Relaxed point defects in Hf3Au4O8 (R-3m)

Each is one defect in a periodic cell, named by the atoms that it adds and removes. Nearby atoms may have rearranged, and its site needn't be the most stable one. Unless it was free, the lattice is the bulk crystal's, which may come from another functional.

O in place of one Au atom (Au15Hf12O33, charge +1, atomic moments summing to 1.8 μB), loosely relaxed in r2SCAN:
60
Lattice="-6.5169 -3.7625 6.1466 0 7.525 6.1466 -6.5169 3.7625 -6.1466" pbc="T T T"
Au -4.966 4.659 -3.122
O -3.225 1.932 -1.065
O -5.253 4.716 -1.094
O -9.751 1.768 -1.045
O -6.426 2.059 -1.021
O -8.091 4.425 -1.032
O -6.596 7.533 -1.036
Hf -8.078 2.632 0.037
Hf -4.802 3.01 -0.003
Hf -6.759 5.608 -0.036
Hf -4.892 8.31 0.043
Hf -8.078 8.617 0.042
Hf -3.239 0.152 0.051
Hf -11.37 2.701 0.052
O -3.199 3.753 0.816
O -8.196 6.78 0.914
O -8.318 0.811 0.96
O -11.191 0.871 0.991
O -6.544 3.76 1.035
O -4.647 1.219 1.088
O -1.776 1.186 1.053
O -9.704 3.358 1.101
O -5.304 6.596 1.118
O -6.503 9.197 1.069
Au -8.013 0.865 2.993
Au -8.296 6.5 2.959
Au -11.366 6.554 3.038
Au -6.563 -1.896 3.1
Au -1.664 0.904 3.078
Au -4.757 0.969 3.115
Au -9.767 3.527 3.129
Au -13.014 3.777 3.07
Au -6.514 3.775 3.072
Au -9.764 9.376 3.063
Au -6.461 9.364 3.116
Au -5.048 6.648 3.152
O -3.383 4.597 3.619
O -3.35 4.181 4.886
O -7.72 0.936 5.02
O -8.378 6.254 4.998
O -6.47 -1.671 5.109
O -6.434 3.807 5.115
O -11.263 6.27 5.07
O -1.835 6.568 5.1
O -4.859 0.742 5.155
O -9.85 3.734 5.175
O -4.735 6.618 5.175
Hf -9.79 7.377 6.035
Hf -8.131 -0.78 6.128
Hf -6.261 1.879 6.1
Hf -8.208 4.512 6.081
Hf -5.036 4.927 6.289
O -4.914 3.078 7.138
O -9.782 5.513 7.148
O -6.429 0.023 7.179
O -7.789 2.824 7.194
O -6.695 5.453 7.205
O -3.257 5.722 7.163
Au -8.042 2.842 9.225
Au -9.76 5.605 9.192

O in place of one Au atom (Au15Hf12O33, charge -1, atomic moments summing to 1.8 μB), loosely relaxed in r2SCAN:
60
Lattice="-6.5169 -3.7625 6.1466 0 7.525 6.1466 -6.5169 3.7625 -6.1466" pbc="T T T"
Au -4.918 4.689 -3.052
O -3.331 1.836 -1.023
O -9.812 1.853 -1.041
O -6.524 2.07 -1.045
O -7.996 4.583 -1.034
O -5.097 4.599 -1.01
O -6.612 7.475 -1.028
Hf -8.137 2.804 0.038
Hf -4.95 2.844 0.086
Hf -6.556 5.571 0.103
Hf -3.286 -0.021 0.174
Hf -8.191 8.457 0.156
O -11.278 1.018 1.044
O -8.377 1.009 1.027
O -1.791 1.12 1.038
O -9.806 3.514 1.033
O -3.23 3.543 1.004
O -6.572 3.722 1.039
O -5.089 6.722 1.009
O -6.455 9.178 1.025
O -4.732 1.086 1.127
O -7.971 6.656 1.122
Au -8.19 0.89 3.06
Au -4.907 0.919 3.147
Au -1.665 0.966 3.079
Au -9.822 3.726 3.065
Au -3.111 3.693 3.058
Au -0.107 3.697 3.066
Au -8.191 6.553 3.143
Au -4.904 6.779 3.066
Au -3.362 9.348 3.068
Au -6.504 9.361 3.067
Au -1.618 6.587 3.213
O -5.052 4.638 3.513
O -6.51 -1.666 5
O -11.23 6.475 4.995
O -7.978 0.858 5.088
O -6.743 3.639 5.107
O -9.771 3.934 5.092
O -3.097 3.921 5.089
O -4.676 6.676 5.103
O -5.103 0.823 5.167
O -8.372 6.446 5.161
O -1.821 6.484 5.244
Hf -4.981 4.671 5.663
Hf -8.181 -0.957 5.981
Hf -11.451 4.668 5.971
Hf -9.833 7.488 6.149
Hf -4.929 -0.959 6.153
Hf -6.553 1.924 6.187
Hf -8.143 4.647 6.194
O -5.036 3.014 7.015
O -6.446 5.434 7.019
O -3.377 5.58 7.15
O -6.584 -0.064 7.165
O -9.881 5.609 7.161
O -7.977 2.915 7.325
Au -4.872 2.85 9.066
Au -6.49 5.656 9.072
Au -3.357 5.577 9.198

O in place of one Au atom (Au15Hf12O33, charge -3), loosely relaxed in r2SCAN:
60
Lattice="-6.5169 -3.7625 6.1466 0 7.525 6.1466 -6.5169 3.7625 -6.1466" pbc="T T T"
Au -9.705 1.924 -3.083
Au -6.55 1.897 -2.92
Au -8.163 4.642 -2.9
O -5.006 4.673 -1.232
O -9.688 1.929 -1.052
O -3.125 1.881 -1.011
O -6.468 7.636 -1.019
O -6.537 2.12 -0.872
O -7.969 4.55 -0.849
Hf -4.852 2.931 -0.112
Hf -6.45 5.628 -0.077
Hf -3.263 0.029 -0.023
Hf -1.546 2.786 0.2
Hf -4.873 8.538 0.165
Hf -8.011 2.873 0.64
O -11.224 1.038 0.862
O -4.689 1.099 0.947
O -8.381 0.823 1.033
O -9.969 3.595 1.046
O -6.122 3.988 0.983
O -7.936 6.716 0.958
O -3.223 3.555 1.061
O -5.065 6.727 1.067
O -6.577 9.226 1.144
O -1.84 0.968 1.162
O -7.785 2.994 2.499
Au -11.369 0.978 2.892
Au -4.898 0.964 2.956
Au -8.148 6.577 2.967
Au -9.667 -1.836 3.064
Au -8.188 0.687 3.114
Au -12.938 3.845 3.06
Au -9.986 3.821 3.12
Au -3.214 3.763 3.085
Au -4.875 6.639 3.093
O -5.101 0.867 4.978
O -8.31 6.421 4.987
O -6.565 -1.693 5.132
O -6.493 3.787 5.092
O -3.255 3.992 5.115
O -11.26 6.437 5.104
O -4.71 6.471 5.124
O -1.801 6.507 5.076
O -7.995 0.73 5.175
O -9.855 3.984 5.178
Hf -4.815 -0.918 5.966
Hf -6.543 1.917 5.988
Hf -8.121 4.671 6.027
Hf -9.731 7.57 5.954
Hf -4.931 4.671 6.127
Hf -1.603 4.725 6.118
O -6.423 0.044 7.146
O -7.974 2.908 7.125
O -5.09 2.888 7.146
O -9.71 5.699 7.145
O -6.541 5.421 7.178
O -3.253 5.655 7.165
Au -8.15 2.821 9.169
Au -4.887 2.798 9.195
Au -6.522 5.635 9.227

O in place of one Au atom (Au15Hf12O33, charge -2, atomic moments summing to 0.9 μB), loosely relaxed in r2SCAN:
60
Lattice="-6.5169 -3.7625 6.1466 0 7.525 6.1466 -6.5169 3.7625 -6.1466" pbc="T T T"
Au -9.719 1.952 -3.069
Au -6.543 1.857 -2.905
Au -8.15 4.634 -2.941
O -5.053 4.636 -1.206
O -9.699 1.937 -1.028
O -3.142 1.934 -1.022
O -6.509 7.617 -1.032
O -8.013 4.448 -0.891
O -6.505 2.073 -0.849
Hf -11.296 2.901 -0.082
Hf -6.564 5.608 -0.126
Hf -3.235 0.068 -0.009
Hf -4.847 2.97 -0.003
Hf -4.897 8.459 0.162
Hf -7.958 2.725 0.543
O -11.269 1.044 0.875
O -8 6.702 0.938
O -8.476 0.735 1.002
O -4.631 1.136 1.006
O -3.183 3.623 1.047
O -6.247 3.99 1.005
O -5.135 6.656 1.04
O -1.786 1.048 1.123
O -9.815 3.509 1.141
O -6.57 9.192 1.164
O -7.384 2.497 2.438
Au -11.435 0.961 2.91
Au -8.274 0.662 3.05
Au -4.794 1.006 3.029
Au -8.215 6.574 2.956
Au -9.715 -1.827 3.069
Au -6.486 -1.843 3.076
Au -3.207 3.824 3.073
Au -4.891 6.641 3.063
Au -9.886 3.761 3.174
O -8.378 6.421 4.981
O -6.492 -1.623 5.116
O -7.954 0.793 5.099
O -5.025 0.904 5.054
O -6.52 3.85 5.086
O -3.263 4.043 5.099
O -11.334 6.358 5.077
O -1.784 6.527 5.097
O -4.685 6.554 5.1
O -9.832 3.954 5.204
Hf -9.862 7.542 5.892
Hf -6.52 1.98 5.974
Hf -8.133 4.718 6.088
Hf -4.939 4.743 6.081
Hf -1.624 4.748 6.148
Hf -8.046 -0.926 6.275
O -7.941 2.93 7.145
O -5.077 2.969 7.134
O -6.425 0.096 7.154
O -6.534 5.482 7.181
O -9.778 5.697 7.159
O -3.266 5.697 7.169
Au -6.467 0.095 9.208
Au -4.918 2.811 9.177
Au -8.13 2.852 9.191

Hf in place of one O atom (Au16Hf13O31, charge +2), loosely relaxed in r2SCAN:
60
Lattice="-6.5169 -3.7625 6.1466 0 7.525 6.1466 -6.5169 3.7625 -6.1466" pbc="T T T"
Au -6.572 2.04 -3.216
Au -4.855 4.755 -2.965
Au -8.131 4.872 -2.94
O -6.502 2.181 -1.177
O -3.251 1.803 -0.997
O -9.792 1.859 -1.011
O -7.906 4.686 -0.918
O -4.971 4.782 -0.857
O -6.174 7.33 -0.597
Hf -4.923 2.736 -0.092
Hf -8.148 2.817 -0.075
Hf -9.696 0.002 0.027
Hf -11.383 2.771 0.149
Hf -3.333 -0.079 0.204
Hf -6.726 5.663 0.338
Hf -4.974 8.652 0.278
O -3.211 3.762 0.822
O -6.705 9.351 0.923
O -8.209 1.045 0.974
O -8.164 6.847 0.97
O -11.136 0.981 1.137
O -4.705 1.235 1.14
O -9.704 3.52 1.084
O -6.519 3.629 1.05
O -1.834 1.137 1.181
Au -4.62 6.44 2.158
Au -8.113 0.938 3.008
Au -3.373 3.846 2.988
Au -8.265 6.618 2.978
Au -1.817 6.692 3.014
Au -4.825 0.973 3.141
Au -9.825 3.709 3.135
Au -6.44 3.679 3.092
Au -9.715 9.339 3.091
Au -0.581 4.213 3.229
Au -11.493 6.482 3.204
O -8.349 6.452 5.01
O -6.42 -1.76 5.132
O -4.995 0.761 5.149
O -8.088 0.89 5.096
O -6.429 3.72 5.137
O -3.422 4.023 5.07
O -1.978 6.645 5.096
O -11.186 6.431 5.225
O -9.867 3.784 5.254
O -4.836 6.527 5.497
Hf -1.58 4.71 5.727
Hf -9.702 1.835 5.95
Hf -8.056 4.752 6.01
Hf -8.039 -1.124 6.125
Hf -6.326 1.828 6.195
Hf -4.831 4.744 6.307
O -8.139 2.778 6.971
O -6.508 -0.058 7.092
O -3.122 5.555 7.216
O -9.625 5.673 7.198
O -5.12 2.867 7.317
O -6.659 5.276 7.266
Au -9.693 5.59 9.248
Au -6.516 5.501 9.272

Hf in place of one O atom (Au16Hf13O31, charge +4), loosely relaxed in r2SCAN:
60
Lattice="-6.5169 -3.7625 6.1466 0 7.525 6.1466 -6.5169 3.7625 -6.1466" pbc="T T T"
Au -6.466 1.884 -2.961
Au -3.243 1.867 -3.013
Au -8.118 4.684 -3.038
Au -4.889 4.663 -2.943
O -9.798 1.81 -0.991
O -3.244 1.907 -0.961
O -6.51 7.546 -0.992
O -6.398 2.112 -0.912
O -5.058 4.461 -0.896
O -8.12 4.69 -0.883
Hf -8.103 2.656 -0.113
Hf -6.347 5.671 -0.051
Hf -11.457 2.687 0.024
Hf -1.597 2.797 0.067
Hf -8.044 8.575 0.137
Hf -9.771 -0.065 0.158
Hf -9.742 5.623 0.223
Hf -4.799 2.744 0.27
O -1.733 0.987 1.038
O -9.76 3.7 0.995
O -8.085 6.59 1.037
O -5.053 6.698 1.026
O -4.61 0.902 1.1
O -8.321 1.088 1.068
O -6.444 9.153 1.147
O -11.192 1.091 1.169
O -3.151 3.543 1.15
Au -6.641 3.805 2.075
Au -4.839 6.542 3.032
Au -8.097 0.95 3.075
Au -4.766 0.903 3.137
Au -13.017 3.782 3.091
Au -9.708 3.781 3.086
Au -11.363 6.578 3.133
Au -8.142 6.563 3.142
Au -9.771 9.372 3.091
Au -3.196 3.66 3.186
O -4.616 6.436 5.045
O -6.487 -1.668 5.103
O -7.903 0.785 5.087
O -6.473 3.752 5.102
O -9.735 3.958 5.11
O -1.755 6.376 5.103
O -4.796 0.946 5.242
O -11.205 6.521 5.181
O -8.318 6.524 5.178
O -3.2 3.683 5.274
Hf -6.612 1.914 6.073
Hf -11.34 4.714 6.131
Hf -8.076 4.693 6.087
Hf -4.937 4.779 6.073
Hf -3.183 7.525 6.095
O -6.47 0.011 7.178
O -4.873 2.813 7.168
O -7.892 2.926 7.199
O -6.45 5.403 7.193
O -9.731 5.575 7.227
O -3.244 5.641 7.176
Au -8.099 2.786 9.22
Au -6.472 5.641 9.216

Hf in place of one O atom (Au16Hf13O31, charge +6), loosely relaxed in r2SCAN:
60
Lattice="-6.5169 -3.7625 6.1466 0 7.525 6.1466 -6.5169 3.7625 -6.1466" pbc="T T T"
Au -6.466 1.942 -3.071
Au -9.778 1.902 -3.02
O -6.517 2.242 -1.052
O -8.209 4.526 -1.102
O -9.784 1.893 -0.959
O -3.335 1.906 -1.044
O -6.548 7.573 -1.029
O -4.902 4.877 -0.799
Hf -6.83 5.607 -0.315
Hf -1.572 2.651 -0.058
Hf -9.722 0.064 0.111
Hf -4.992 2.717 0.107
Hf -11.401 2.789 0.128
Hf -8.205 2.816 0.099
Hf -3.173 5.584 0.164
Hf -8.153 8.509 0.232
O -1.867 1.042 1.008
O -3.244 3.692 1.025
O -6.574 3.882 0.981
O -8.228 1.035 1.077
O -4.714 1.027 1.057
O -7.759 6.642 1.081
O -6.346 9.132 1.059
O -11.201 1.017 1.156
O -9.788 3.549 1.162
Au -4.359 6.243 2.784
Au -1.756 0.953 3.024
Au -6.51 3.927 3.036
Au -3.409 9.352 3.035
Au -6.533 -1.892 3.095
Au -4.904 0.89 3.078
Au -8.173 0.971 3.117
Au -3.252 3.693 3.149
Au -0.06 3.805 3.063
Au -8.07 6.58 3.092
Au -1.606 6.604 3.12
Au -11.359 1.029 3.199
Au -9.843 3.659 3.212
O -11.206 6.757 5.033
O -6.477 -1.682 5.115
O -5.055 0.746 5.098
O -6.547 3.784 5.101
O -8.391 6.418 5.098
O -4.719 6.438 5.073
O -8.201 0.949 5.224
O -3.153 3.934 5.195
O -1.758 6.426 5.16
O -9.926 3.687 5.359
Hf -11.5 5.034 5.829
Hf -3.328 7.484 6.034
Hf -6.349 1.873 6.061
Hf -4.858 4.724 6.08
Hf -8.082 4.823 6.218
O -9.861 5.644 7.123
O -6.573 0.012 7.155
O -8.077 2.822 7.152
O -5.104 2.904 7.158
O -6.507 5.399 7.224
O -3.303 5.681 7.22
Au -4.923 2.898 9.17

Hf in place of one O atom (Au16Hf13O31, charge +3, atomic moments summing to 0.8 μB), loosely relaxed in r2SCAN:
60
Lattice="-6.5169 -3.7625 6.1466 0 7.525 6.1466 -6.5169 3.7625 -6.1466" pbc="T T T"
Au -6.552 2.03 -3.192
Au -4.835 4.739 -2.962
Au -8.131 4.828 -2.965
O -6.493 2.176 -1.157
O -3.255 1.817 -0.996
O -9.794 1.858 -1.012
O -7.918 4.668 -0.946
O -4.957 4.782 -0.853
O -6.245 7.365 -0.697
Hf -4.929 2.733 -0.066
Hf -8.152 2.802 -0.067
Hf -9.697 0.007 0.034
Hf -3.341 -0.072 0.172
Hf -11.379 2.77 0.163
Hf -4.975 8.65 0.224
Hf -6.73 5.656 0.279
O -3.204 3.762 0.865
O -6.682 9.333 0.946
O -8.211 1.038 0.984
O -6.528 3.653 1.05
O -8.141 6.834 0.987
O -11.139 0.975 1.141
O -4.698 1.221 1.147
O -9.698 3.518 1.094
O -1.829 1.118 1.166
Au -4.667 6.468 2.131
Au -8.109 0.934 3.02
Au -3.368 3.837 2.998
Au -8.247 6.609 2.997
Au -1.813 6.71 3.017
Au -4.824 0.97 3.15
Au -9.8 3.692 3.138
Au -6.455 3.698 3.093
Au -9.708 9.335 3.085
Au -0.595 4.254 3.228
Au -11.476 6.497 3.185
O -8.35 6.449 5.024
O -6.415 -1.747 5.137
O -8.089 0.89 5.115
O -6.439 3.723 5.141
O -3.404 4.017 5.051
O -1.964 6.634 5.071
O -4.993 0.757 5.158
O -11.189 6.442 5.2
O -9.864 3.77 5.252
O -4.834 6.524 5.468
Hf -1.597 4.719 5.808
Hf -9.699 1.832 5.972
Hf -8.059 4.76 6.03
Hf -8.033 -1.126 6.127
Hf -6.322 1.827 6.186
Hf -4.839 4.748 6.282
O -8.138 2.777 7.012
O -6.512 -0.05 7.125
O -3.113 5.552 7.2
O -9.653 5.663 7.194
O -5.119 2.874 7.312
O -6.648 5.288 7.269
Au -9.717 5.595 9.245
Au -6.512 5.529 9.274

Hf in place of one O atom (Au16Hf13O31, charge +1, atomic moments summing to 0.8 μB), loosely relaxed in r2SCAN:
60
Lattice="-6.5169 -3.7625 6.1466 0 7.525 6.1466 -6.5169 3.7625 -6.1466" pbc="T T T"
Au -8.066 4.751 -2.946
Au -4.887 4.805 -2.943
O -6.406 2.039 -1.246
O -9.812 1.784 -0.996
O -3.132 1.777 -0.992
O -7.898 4.595 -0.924
O -4.965 4.758 -0.856
O -6.273 7.237 -0.684
Hf -8.045 2.699 -0.141
Hf -4.904 2.686 -0.063
Hf -11.321 2.86 0.086
Hf -5.026 8.579 0.117
Hf -9.787 -0.007 0.204
Hf -6.711 5.518 0.413
O -3.218 3.776 0.797
O -6.495 3.434 0.926
O -6.725 9.236 0.878
O -8.22 0.998 1.02
O -9.615 3.502 1.02
O -8.193 6.729 0.991
O -11.222 1.098 1.17
O -1.727 1.066 1.166
O -4.552 1.193 1.156
Au -4.569 6.59 1.994
Au -6.535 9.407 2.884
Au -8.105 0.918 3.046
Au -9.703 3.694 3.05
Au -3.611 3.925 3.015
Au -1.776 6.563 2.991
Au -8.368 6.652 3.036
Au -6.547 -1.898 3.123
Au -6.301 4.825 3.136
Au -9.725 9.281 3.103
Au -3.166 9.277 3.105
Au -4.734 1.031 3.151
Au -0.883 3.856 3.205
Au -11.5 6.583 3.251
O -1.924 6.483 5.042
O -6.431 -1.655 5.128
O -8.037 0.903 5.126
O -9.836 3.787 5.145
O -3.537 3.987 5.125
O -8.453 6.534 5.083
O -4.969 0.864 5.152
O -6.454 3.739 5.24
O -11.229 6.507 5.252
O -4.806 6.588 5.549
Hf -1.668 4.533 5.781
Hf -9.703 1.849 5.888
Hf -8.08 4.788 5.975
Hf -7.996 -1.074 6.24
Hf -6.318 1.912 6.201
Hf -4.911 4.808 6.346
Hf -3.206 7.418 6.296
O -8.156 2.776 6.995
O -6.432 0.003 7.14
O -3.102 5.518 7.219
O -9.706 5.611 7.194
O -6.738 5.37 7.278
O -5.143 2.93 7.394

Hf in place of one O atom (Au16Hf13O31, charge +5, atomic moments summing to 0.8 μB), loosely relaxed in r2SCAN:
60
Lattice="-6.5169 -3.7625 6.1466 0 7.525 6.1466 -6.5169 3.7625 -6.1466" pbc="T T T"
Au -6.467 1.929 -3.049
O -8.134 4.555 -1.102
O -9.796 1.898 -0.978
O -3.336 1.923 -1.03
O -6.501 2.219 -1.033
O -6.525 7.56 -0.988
O -4.889 4.849 -0.806
Hf -6.784 5.615 -0.234
Hf -1.577 2.664 -0.042
Hf -9.723 0.061 0.074
Hf -4.989 2.705 0.147
Hf -11.41 2.79 0.143
Hf -8.206 2.823 0.064
Hf -3.206 5.608 0.201
Hf -8.168 8.514 0.247
O -4.703 0.992 1.048
O -1.875 1.034 0.999
O -3.244 3.692 1.028
O -6.582 3.844 0.999
O -11.198 1.005 1.137
O -8.251 1.049 1.066
O -9.78 3.556 1.142
O -7.8 6.648 1.102
O -6.375 9.166 1.08
Au -4.548 6.374 2.537
Au -1.718 0.946 3.015
Au -6.514 -1.897 3.1
Au -3.29 -1.844 3.109
Au -4.898 0.882 3.074
Au -8.189 0.977 3.12
Au -0.041 3.801 3.091
Au -6.543 3.875 3.05
Au -8.07 6.571 3.114
Au -1.648 6.569 3.127
Au -3.366 9.403 3.055
Au -11.36 1.014 3.19
Au -9.838 3.676 3.199
Au -3.25 3.759 3.159
O -4.689 6.419 5.003
O -11.191 6.68 5.029
O -6.482 -1.678 5.126
O -5.062 0.738 5.099
O -6.564 3.784 5.109
O -8.361 6.412 5.12
O -8.204 0.948 5.231
O -3.14 3.934 5.21
O -1.749 6.414 5.171
O -9.9 3.691 5.346
Hf -11.485 4.996 5.912
Hf -4.855 4.727 6.036
Hf -3.325 7.48 5.981
Hf -6.366 1.871 6.052
Hf -8.074 4.821 6.262
O -5.11 2.904 7.141
O -9.832 5.669 7.143
O -6.568 0.014 7.173
O -8.072 2.82 7.153
O -6.472 5.403 7.222
O -3.325 5.695 7.205
Au -4.905 2.876 9.154

Hf in place of one Au atom (Au15Hf13O32, charge +3), loosely relaxed in r2SCAN:
60
Lattice="-6.5169 -3.7625 6.1466 0 7.525 6.1466 -6.5169 3.7625 -6.1466" pbc="T T T"
Au -4.929 4.652 -3.104
O -6.559 7.563 -1.052
O -9.801 1.885 -1.03
O -3.285 1.962 -1.001
O -6.496 2.069 -0.971
O -8.049 4.471 -1.041
O -5.109 4.59 -1.05
Hf -6.645 5.624 -0.147
Hf -3.279 0.067 0.007
Hf -4.939 2.855 0.032
Hf -8.171 2.742 0.094
Hf -11.413 2.756 0.133
Hf -8.074 8.544 0.128
O -11.218 0.911 1.001
O -8.374 0.913 0.993
O -1.846 1.09 1.049
O -6.553 3.8 1.048
O -5.174 6.594 1.03
O -8.038 6.705 0.969
O -4.7 1.077 1.058
O -9.783 3.466 1.139
O -6.451 9.161 1.093
O -3.26 3.631 1.285
Au -8.148 0.896 3.034
Hf -3.143 4.645 2.953
Au -11.327 6.508 2.974
Au -8.189 6.553 3.023
Au -6.513 -1.903 3.126
Au -3.267 -1.853 3.069
Au -9.793 -1.788 3.082
Au -4.887 0.894 3.088
Au -1.674 0.91 3.078
Au -6.502 3.803 3.071
Au -0.094 3.804 3.068
Au -4.995 6.594 3.053
Au -6.482 9.362 3.139
Au -9.77 3.653 3.171
O -3.228 4.104 4.802
O -11.225 6.327 5.017
O -5.032 0.699 5.117
O -7.969 0.836 5.09
O -6.495 3.805 5.098
O -8.311 6.363 5.065
O -4.697 6.496 5.056
O -1.773 6.523 5.116
O -6.546 -1.695 5.165
O -9.71 3.861 5.208
Hf -6.441 1.872 5.984
Hf -9.802 7.483 5.989
Hf -8.125 -0.926 6.125
Hf -11.354 4.629 6.139
Hf -8.137 4.702 6.23
Hf -4.889 4.718 6.188
O -4.979 2.905 7.071
O -3.259 5.672 7.149
O -6.542 0.035 7.197
O -7.837 2.866 7.227
O -6.455 5.414 7.227
O -9.788 5.635 7.18
Au -7.949 2.919 9.265

Hf in place of one Au atom (Au15Hf13O32, charge +2, atomic moments summing to 0.9 μB), loosely relaxed in r2SCAN:
60
Lattice="-6.5169 -3.7625 6.1466 0 7.525 6.1466 -6.5169 3.7625 -6.1466" pbc="T T T"
Au -9.673 1.897 -3.082
Au -8.107 4.677 -3.006
O -6.551 2.067 -1.067
O -5.069 4.621 -1.1
O -9.67 1.866 -1.04
O -3.109 1.931 -1.018
O -7.935 4.534 -0.981
O -6.434 7.493 -0.99
Hf -4.86 2.783 -0.228
Hf -3.128 0.047 -0.005
Hf -11.362 2.777 -0.033
Hf -6.474 5.645 -0.018
Hf -4.936 8.504 0.04
Hf -8.104 2.789 0.144
O -11.165 0.995 0.979
O -4.627 1.105 0.974
O -6.411 3.729 1.043
O -8.037 6.648 0.955
O -6.653 9.173 1.013
O -8.292 0.967 1.072
O -1.772 1.066 1.111
O -9.763 3.496 1.083
O -3.424 3.618 1.11
O -5.095 6.685 1.152
Au -11.388 0.913 3.007
Au -4.74 1.035 2.999
Hf -3.534 4.24 2.991
Au -8.201 6.491 2.995
Au -6.564 9.395 3.043
Au -9.68 -1.832 3.082
Au -8.099 0.922 3.119
Au -0.964 3.613 3.055
Au -9.763 3.697 3.115
Au -6.423 3.756 3.076
Au -6.586 -1.907 3.16
Au -4.903 6.639 3.167
O -4.93 0.804 5.007
O -3.481 4.071 4.966
O -8.32 6.364 5.039
O -1.822 6.436 5.012
O -6.458 3.822 5.109
O -9.87 3.91 5.148
O -11.218 6.458 5.121
O -6.577 -1.657 5.19
O -7.903 0.839 5.16
O -4.716 6.561 5.179
Hf -1.637 4.599 6.031
Hf -6.324 1.865 6.065
Hf -8.204 4.597 6.092
Hf -9.695 7.492 6.09
Hf -8.047 -0.811 6.363
Hf -4.962 4.846 6.356
O -6.292 0.082 7.141
O -7.889 2.825 7.132
O -5.02 2.992 7.198
O -9.754 5.621 7.186
O -3.192 5.668 7.163
O -6.665 5.415 7.26
Au -8.132 2.7 9.138
Au -4.872 2.872 9.238

Au in place of one O atom (Au17Hf12O31, charge +1), loosely relaxed in r2SCAN:
60
Lattice="-6.5169 -3.7625 6.1466 0 7.525 6.1466 -6.5169 3.7625 -6.1466" pbc="T T T"
Au -3.329 1.927 -3.09
Au -4.877 4.687 -3.069
O -8.016 4.564 -1.147
O -9.799 1.92 -1.022
O -3.3 1.929 -1.033
O -6.492 2.101 -1.012
O -5.034 4.527 -1.036
O -6.533 7.566 -1.033
Hf -6.612 5.614 -0.245
Hf -9.717 0.058 -0.002
Hf -8.157 2.823 -0.024
Hf -1.642 2.789 0.061
Hf -11.429 2.854 0.092
Hf -4.929 2.78 0.158
Hf -8.122 8.486 0.233
Au -4.078 6.174 0.754
O -11.183 1.044 1.05
O -4.67 0.963 1.003
O -1.862 0.954 0.953
O -8.286 1.082 1.03
O -9.75 3.591 1.026
O -6.582 3.814 1
O -3.262 3.533 1.139
O -7.743 6.626 1.089
O -6.322 9.13 1.056
Au -4.912 0.9 3.027
Au -1.65 0.91 2.965
Au -3.264 -1.823 3.092
Au -8.175 0.941 3.072
Au -9.748 3.815 3.053
Au -6.54 3.87 3.06
Au -4.769 6.5 3.122
Au -1.611 6.529 3.081
Au -7.996 6.585 3.132
Au -6.433 9.35 3.102
Au -6.527 -1.942 3.181
Au -3.231 3.693 3.218
O -11.151 6.627 4.989
O -8.081 0.765 5.103
O -5.106 0.771 5.055
O -6.531 3.842 5.117
O -9.69 4.027 5.085
O -1.757 6.359 5.139
O -6.521 -1.69 5.2
O -4.796 6.392 5.204
O -8.264 6.475 5.165
O -3.15 3.919 5.274
Hf -6.573 1.892 5.931
Hf -11.406 4.881 5.872
Hf -3.279 7.509 5.947
Hf -4.849 4.645 6.224
Hf -8.119 4.769 6.304
O -5.151 2.792 7.1
O -7.989 2.868 7.144
O -9.828 5.713 7.141
O -6.554 0.063 7.166
O -3.254 5.689 7.217
O -6.464 5.364 7.3
Au -4.89 2.82 9.108
Au -6.541 0.069 9.208

Au in place of one O atom (Au17Hf12O31, charge +3), loosely relaxed in r2SCAN:
60
Lattice="-6.5169 -3.7625 6.1466 0 7.525 6.1466 -6.5169 3.7625 -6.1466" pbc="T T T"
Au -3.335 1.934 -3.111
Au -6.503 2.008 -3.066
Au -9.709 1.964 -3.038
O -3.36 1.88 -1.056
O -5.047 4.567 -1.103
O -8.074 4.718 -1.068
O -9.739 1.996 -1.009
O -6.684 2.223 -1.038
O -6.47 7.68 -1.045
Hf -6.559 5.699 -0.3
Hf -9.503 0.122 -0.074
Hf -11.496 2.716 0.048
Hf -5.012 2.768 0.02
Hf -1.717 2.765 0.111
Hf -8.237 3.019 0.129
Hf -8.087 8.547 0.187
Au -3.938 6.284 0.688
O -11.085 0.93 0.991
O -1.982 0.946 1.037
O -4.826 0.977 0.961
O -6.538 3.926 0.995
O -6.326 9.281 1.041
O -8.224 1.195 1.068
O -3.389 3.486 1.136
O -9.931 3.587 1.103
O -7.599 6.73 1.106
Au -11.315 6.544 2.923
Au -5.021 0.799 2.987
Au -11.343 0.891 3.01
Au -1.757 1.007 3.046
Au -8.173 0.997 3.109
Au -9.817 3.716 3.134
Au -6.513 3.875 3.057
Au -4.602 6.143 3.116
Au -7.786 6.617 3.134
Au -1.677 6.572 3.068
Au -3.276 3.622 3.194
O -11.004 6.716 4.928
O -5.148 0.643 5.013
O -8.12 0.722 5.13
O -6.512 3.773 5.119
O -8.133 6.398 5.141
O -1.826 6.427 5.109
O -6.642 -1.789 5.228
O -9.764 3.938 5.18
O -3.099 3.892 5.248
O -4.8 6.286 5.207
Hf -6.558 1.805 5.918
Hf -11.389 5.074 5.899
Hf -3.382 7.488 6.027
Hf -4.808 4.547 6.255
Hf -8.058 4.737 6.321
O -5.129 2.688 7.082
O -9.741 5.777 7.126
O -6.583 -0.012 7.171
O -7.959 2.828 7.155
O -3.244 5.65 7.232
O -6.426 5.286 7.344
Au -6.531 0.095 9.202
Au -6.569 5.483 9.362
